Relaxed structures: I4/mcm Ni2B(101) on P63mc ZnO(10-10)

4 cells of Ni2B(101) on 4 of ZnO(10-10), with [13-1] along [2-42-3]; the film is strained by +4.0% and +1.5% in the plane and −2.3% along its normal. The learned potential PET-MAD placed the film on the substrate, for up to three pairs of terminations. DFT then relaxed up to 6 Å on each side of the interface, with the rest of the substrate held and the rest of the film rigid, and the same atoms of each slab alone.

The interface (28 B, 56 Ni, 64 O and 64 Zn atoms), relaxed in r2SCAN+rVV10:
212
Lattice="6.4641 5.2019 0 -6.4641 5.2019 0 0 0 46.08" pbc="T T F"
O -1.619 3.217 7.069
O 1.613 3.217 7.069
O -1.619 8.418 7.069
O 1.613 8.418 7.069
Zn -4.855 5.027 7.393
Zn -1.623 5.027 7.393
Zn 1.609 5.027 7.393
Zn 4.841 5.027 7.393
Zn -3.235 2.608 7.871
Zn -0.003 2.608 7.871
Zn 3.229 2.608 7.871
Zn -0.003 7.809 7.871
O -0.007 0.644 7.998
O -3.239 5.846 7.998
O -0.007 5.845 7.998
O 3.225 5.846 7.998
O -3.233 3.234 9.828
O -0.001 3.234 9.828
O 3.231 3.235 9.828
O -0.001 8.436 9.828
Zn -3.234 5.194 9.9
Zn -0.002 5.194 9.9
Zn 3.231 5.194 9.9
Zn -0.002 10.396 9.9
Zn -1.617 2.624 10.745
Zn 1.615 2.624 10.745
Zn -1.617 7.826 10.745
Zn 1.615 7.826 10.745
O -4.849 5.846 10.777
O -1.617 5.846 10.777
O 1.615 5.846 10.777
O 4.847 5.846 10.777
O -1.616 3.228 12.631
O 1.616 3.228 12.631
Zn -4.848 5.204 12.631
Zn -1.616 5.204 12.631
Zn 1.616 5.204 12.631
Zn 4.848 5.204 12.631
O -1.616 8.43 12.631
O 1.616 8.43 12.631
O 0 0.627 13.564
Zn -3.232 2.603 13.564
Zn 0 2.603 13.564
Zn 3.232 2.603 13.564
O -3.232 5.829 13.564
O 0 5.829 13.564
O 3.232 5.829 13.564
Zn 0 7.805 13.564
Zn 0 0.002 15.43
O -3.232 3.228 15.43
O 0 3.228 15.43
O 3.232 3.228 15.43
Zn -3.232 5.204 15.43
Zn 0 5.204 15.43
Zn 3.232 5.204 15.43
O 0 8.43 15.43
Zn -1.616 2.603 16.363
Zn 1.616 2.603 16.363
O -4.848 5.829 16.363
O -1.616 5.829 16.363
O 1.616 5.829 16.363
O 4.848 5.829 16.363
Zn -1.616 7.805 16.363
Zn 1.616 7.805 16.363
O -1.616 3.228 18.229
O 1.616 3.228 18.229
Zn -4.848 5.204 18.229
Zn -1.616 5.204 18.229
Zn 1.616 5.204 18.229
Zn 4.848 5.204 18.229
O -1.616 8.43 18.229
O 1.616 8.43 18.229
O 0 0.627 19.162
Zn -3.232 2.603 19.162
Zn 0 2.603 19.162
Zn 3.232 2.603 19.162
O -3.232 5.829 19.162
O 0 5.829 19.162
O 3.232 5.829 19.162
Zn 0 7.805 19.162
Zn 0 0.002 21.028
O -3.232 3.228 21.028
O 0 3.228 21.028
O 3.232 3.228 21.028
Zn -3.232 5.204 21.028
Zn 0 5.204 21.028
Zn 3.232 5.204 21.028
O 0 8.43 21.028
Zn -1.616 2.603 21.961
Zn 1.616 2.603 21.961
O -4.848 5.829 21.961
O -1.616 5.829 21.961
O 1.616 5.829 21.961
O 4.848 5.829 21.961
Zn -1.616 7.805 21.961
Zn 1.616 7.805 21.961
O -1.631 3.214 23.822
O 1.59 3.214 23.826
Zn -4.878 5.195 23.828
Zn -1.634 5.184 23.823
Zn 1.644 5.184 23.79
Zn 4.84 5.203 23.811
O -1.63 8.435 23.824
O 1.628 8.426 23.836
O 0.019 5.848 24.645
O -3.255 5.824 24.739
Zn -3.249 7.784 24.72
Zn -0.002 7.811 24.741
O -0.037 0.612 24.804
Zn -3.221 2.612 24.824
Zn -0.035 2.595 24.775
O 3.24 5.82 24.772
Zn 0.212 5.274 26.479
O 3.163 3.127 26.614
O -3.185 3.302 26.634
O 0.022 3.293 26.592
Zn 3.134 5.099 26.568
Zn 6.369 5.126 26.629
Zn -3.321 5.271 26.617
O -0.063 8.365 26.629
O -1.49 5.688 27.373
O 1.696 5.979 27.496
Zn 1.502 2.516 27.618
O -4.977 5.723 27.561
Zn -1.665 7.707 27.606
Zn 1.64 7.928 27.646
Zn -1.511 3.563 27.819
O 4.711 5.611 27.783
B 4.428 4.941 28.929
Ni -5.117 4.641 29.213
Ni -0.667 5.902 29.261
Ni -2.232 1.943 29.361
Ni 2.921 3.425 29.371
Ni 1.93 5.791 29.505
B 0.892 4.101 29.66
B 2.526 8.265 29.684
Ni 0.469 2.187 29.819
Ni -2.751 4.693 29.849
B -2.387 6.923 29.755
Ni -1.165 8.567 29.842
Ni 0.865 7.745 30.724
Ni -0.806 3.865 30.801
Ni 4.038 5.2 30.831
Ni -4.052 6.486 30.787
B 0.463 5.602 30.977
B -1.137 1.715 31.07
B -4.388 4.329 31.069
B 3.718 3.021 31.185
Ni -6.295 5.248 31.254
Ni -3.048 2.613 31.423
Ni 1.783 3.9 31.427
Ni -1.402 6.514 31.432
Ni 2.063 6.096 32.323
Ni 0.468 2.165 32.376
Ni -2.765 4.807 32.385
Ni -1.116 8.735 32.377
B -4.71 5.652 32.602
B 0.195 7.021 32.633
B -1.434 3.098 32.652
B 3.403 4.388 32.665
Ni -0.188 4.852 32.891
Ni 4.657 6.135 32.912
Ni -3.435 7.413 32.925
Ni 1.424 8.735 32.876
Ni -3.067 2.717 33.934
Ni 1.781 4.018 33.934
Ni -6.299 5.318 33.934
Ni -1.451 6.619 33.934
B 1.421 1.871 34.199
B -1.811 4.472 34.199
B 3.037 5.772 34.199
B -0.195 8.373 34.199
Ni -0.503 2.774 34.469
Ni 4.345 4.074 34.469
Ni -3.735 5.375 34.469
Ni 1.113 6.675 34.469
Ni -0.202 4.956 35.495
Ni 4.646 6.257 35.495
Ni -3.434 7.557 35.495
Ni 1.414 8.858 35.495
B 1.116 3.263 35.76
B -2.116 5.864 35.76
B 2.732 7.164 35.76
B -0.5 9.765 35.76
Ni 0.756 1.122 36.004
Ni -2.476 3.723 36.004
Ni 2.372 5.023 36.004
Ni -0.86 7.624 36.004
Ni -0.526 2.882 37.009
Ni 4.322 4.183 37.009
Ni -3.758 5.483 37.009
Ni 1.09 6.784 37.009
B -0.862 0.754 37.336
B -4.094 3.355 37.336
B 0.754 4.656 37.336
B -2.478 7.257 37.336
Ni 2.036 2.941 37.624
Ni -1.196 5.542 37.624
Ni 3.652 6.843 37.624
Ni 0.42 9.444 37.624
Ni 0.673 1.214 38.621
Ni -2.56 3.815 38.621
Ni 2.289 5.115 38.621
Ni -0.944 7.716 38.621
B -1.171 2.12 38.78
B 3.677 3.421 38.78
B -4.403 4.721 38.78
B 0.445 6.022 38.78
Ni 0.045 3.92 39.03
Ni 4.893 5.22 39.03
Ni -3.187 6.521 39.03
Ni 1.661 7.821 39.03

The strained slab of I4/mcm Ni2B(101) alone (28 B and 56 Ni atoms), relaxed in r2SCAN+rVV10:
84
Lattice="6.4641 5.2019 0 -6.4641 5.2019 0 0 0 23.04" pbc="T T F"
Ni -2.116 2.02 6.682
Ni 2.733 3.321 6.682
Ni -5.348 4.621 6.682
Ni -0.5 5.921 6.682
B 0.835 4.274 6.956
B 5.683 5.575 6.956
B -2.397 6.877 6.956
B 2.451 8.177 6.956
Ni 0.399 2.051 7.096
Ni -2.833 4.652 7.096
Ni 2.015 5.952 7.095
Ni -1.216 8.555 7.096
Ni -0.813 3.859 8.098
Ni 4.035 5.16 8.098
Ni -4.045 6.46 8.098
Ni 0.803 7.76 8.098
B -1.154 1.717 8.39
B 3.694 3.018 8.39
B -4.386 4.318 8.39
B 0.462 5.618 8.39
Ni -3.084 2.607 8.719
Ni 1.764 3.907 8.72
Ni -6.316 5.208 8.72
Ni -1.468 6.508 8.72
Ni 0.449 2.193 9.691
Ni -2.783 4.794 9.691
Ni 2.065 6.095 9.691
Ni -1.167 8.696 9.692
B -1.46 3.1 9.961
B 3.388 4.4 9.961
B -4.692 5.701 9.961
B 0.156 7.001 9.961
Ni -0.218 4.844 10.216
Ni 4.63 6.144 10.216
Ni -3.45 7.445 10.216
Ni 1.398 8.745 10.216
Ni 0.144 0.132 11.255
Ni -3.088 2.733 11.255
Ni 1.76 4.034 11.255
Ni -1.472 6.635 11.255
B 1.401 1.887 11.52
B -1.831 4.488 11.52
B 3.017 5.788 11.52
B -0.215 8.389 11.52
Ni -0.523 2.79 11.79
Ni 4.325 4.09 11.79
Ni -3.755 5.391 11.79
Ni 1.093 6.691 11.79
Ni -0.222 4.972 12.816
Ni 4.626 6.273 12.816
Ni -3.454 7.573 12.816
Ni 1.394 8.874 12.816
B 1.095 3.279 13.081
B -2.137 5.88 13.081
B 2.711 7.18 13.081
B -0.521 9.781 13.081
Ni 0.736 1.138 13.326
Ni -2.496 3.739 13.326
Ni 2.352 5.039 13.326
Ni -0.88 7.64 13.326
Ni -0.546 2.898 14.33
Ni 4.302 4.199 14.33
Ni -3.778 5.499 14.33
Ni 1.07 6.8 14.33
B -0.882 0.77 14.657
B -4.114 3.371 14.657
B 0.734 4.672 14.657
B -2.498 7.273 14.657
Ni 2.015 2.957 14.945
Ni -1.217 5.558 14.945
Ni 3.631 6.859 14.945
Ni 0.399 9.46 14.945
Ni 0.652 1.23 15.943
Ni -2.58 3.831 15.943
Ni 2.268 5.131 15.943
Ni -0.964 7.732 15.943
B -1.192 2.136 16.102
B 3.656 3.437 16.102
B -4.424 4.737 16.102
B 0.424 6.038 16.102
Ni 0.024 3.936 16.351
Ni 4.872 5.236 16.351
Ni -3.208 6.537 16.351
Ni 1.64 7.837 16.351
